Relaxed surfaces of Zr2Nb2C3 (R-3m)

Miller indices refer to the conventional cell with roughly a = 3.2 Å, c = 30.9 Å. A slab's termination, or an adsorbate's site, needn't be the most stable one. Unless it was free, the lattice is the bulk crystal's, which may come from another functional.

A (10-17) slab (12 C, 8 Nb and 8 Zr atoms), relaxed in r2SCAN:
28
Lattice="3.2477 0 0 -1.6238 12.2794 0 0 0 22.6602" pbc="T T F"
Zr -0.001 1.619 7.736
C 1.623 3.237 7.664
Nb 1.622 10.76 7.746
C -0.002 12.104 7.672
Zr 0 4.864 7.848
C 1.624 6.686 7.849
Nb 0 8.06 8.151
Nb -0.002 12.213 9.937
C -0.001 1.405 10.006
Zr 1.623 3.12 10.058
C 0 4.758 10.092
Zr 1.624 6.388 10.247
C 0 8.125 10.275
Nb 1.626 9.62 10.426
Nb -0.002 1.411 12.234
C 1.623 2.906 12.385
Zr 0 4.642 12.413
C 1.624 6.272 12.569
Zr 0.001 7.911 12.603
C 1.625 9.625 12.654
Nb 0.002 11.096 12.724
Nb 1.623 2.971 14.509
C 0 4.345 14.811
Zr 1.624 6.167 14.812
Nb 0.002 0.27 14.914
Zr 1.625 9.412 14.924
C 0.001 7.793 14.996
C 0.002 11.205 14.988

A (10-17) slab with F added as an adsorbate (24 C, 1 F, 16 Nb and 16 Zr atoms), relaxed in r2SCAN with the first 28 atoms held:
57
Lattice="6.4953 0 0 -1.6238 12.2794 0 0 0 22.6602" pbc="T T F"
C 1.623 3.237 6.414
C 4.871 3.237 6.414
C -0.002 12.104 6.422
C 3.246 12.104 6.422
Zr -0.001 1.619 6.486
Zr 3.246 1.619 6.486
Nb 1.622 10.76 6.496
Nb 4.87 10.76 6.496
Zr 0 4.864 6.598
Zr 3.247 4.864 6.598
C 1.624 6.686 6.599
C 4.872 6.686 6.599
Nb 0 8.06 6.901
Nb 3.248 8.06 6.901
Nb -0.002 12.213 8.687
Nb 3.245 12.213 8.687
C -0.001 1.405 8.756
C 3.247 1.405 8.756
Zr 1.623 3.12 8.808
Zr 4.871 3.12 8.808
C 0 4.758 8.842
C 3.247 4.758 8.842
Zr 1.624 6.388 8.997
Zr 4.872 6.388 8.997
C 0 8.125 9.025
C 3.248 8.125 9.025
Nb 1.626 9.62 9.176
Nb 4.873 9.62 9.176
Nb 0 1.405 10.994
Nb 3.242 1.405 10.994
C 4.871 2.905 11.139
C 1.623 2.921 11.151
Zr 0 4.642 11.155
Zr 3.247 4.642 11.155
C 1.624 6.274 11.315
C 4.872 6.275 11.317
Zr 0.001 7.911 11.347
Zr 3.249 7.909 11.348
C 1.626 9.626 11.403
C 4.871 9.626 11.402
Nb 0.003 11.099 11.485
Nb 3.251 11.094 11.468
Nb 4.87 2.975 13.239
Nb 1.623 2.989 13.284
C 0.01 4.344 13.543
C 3.238 4.344 13.542
Zr 1.623 6.174 13.553
Zr 4.872 6.175 13.552
Nb -0.01 0.247 13.698
Nb 3.263 0.249 13.696
C 0 7.782 13.743
C 3.249 7.776 13.737
Zr 1.629 9.412 13.671
Zr 4.868 9.41 13.671
C 0.001 11.136 13.707
C 3.25 11.184 13.745
F 1.623 1.446 14.772

A (10-17) slab with F added as an adsorbate (24 C, 1 F, 16 Nb and 16 Zr atoms), relaxed in r2SCAN with the first 28 atoms held:
57
Lattice="6.4953 0 0 -1.6238 12.2794 0 0 0 22.6602" pbc="T T F"
C 1.623 3.237 6.414
C 4.871 3.237 6.414
C -0.002 12.104 6.422
C 3.246 12.104 6.422
Zr -0.001 1.619 6.486
Zr 3.246 1.619 6.486
Nb 1.622 10.76 6.496
Nb 4.87 10.76 6.496
Zr 0 4.864 6.598
Zr 3.247 4.864 6.598
C 1.624 6.686 6.599
C 4.872 6.686 6.599
Nb 0 8.06 6.901
Nb 3.248 8.06 6.901
Nb -0.002 12.213 8.687
Nb 3.245 12.213 8.687
C -0.001 1.405 8.756
C 3.247 1.405 8.756
Zr 1.623 3.12 8.808
Zr 4.871 3.12 8.808
C 0 4.758 8.842
C 3.247 4.758 8.842
Zr 1.624 6.388 8.997
Zr 4.872 6.388 8.997
C 0 8.125 9.025
C 3.248 8.125 9.025
Nb 1.626 9.62 9.176
Nb 4.873 9.62 9.176
Nb -0.005 1.409 11.026
Nb 3.244 1.428 10.973
C 1.622 2.914 11.167
C 4.871 2.913 11.167
Zr -0.001 4.644 11.167
Zr 3.247 4.647 11.166
C 1.624 6.277 11.312
C 4.871 6.277 11.313
Zr 0 7.916 11.344
Zr 3.249 7.914 11.347
C 1.625 9.622 11.399
C 4.871 9.62 11.394
Nb 0.008 11.093 11.453
Nb 3.247 11.092 11.452
Nb 1.604 2.995 13.301
Nb 4.886 2.995 13.301
Nb 3.254 0.249 13.514
C 3.246 4.34 13.534
C 0 4.437 13.534
Zr 1.621 6.177 13.548
Zr 4.874 6.178 13.551
Nb 0.003 0.255 13.721
C 0.008 7.801 13.734
C 3.241 7.808 13.738
Zr 1.625 9.413 13.684
Zr 4.873 9.421 13.652
C -0.028 11.196 13.729
C 3.281 11.194 13.728
F 0.009 2.028 14.789
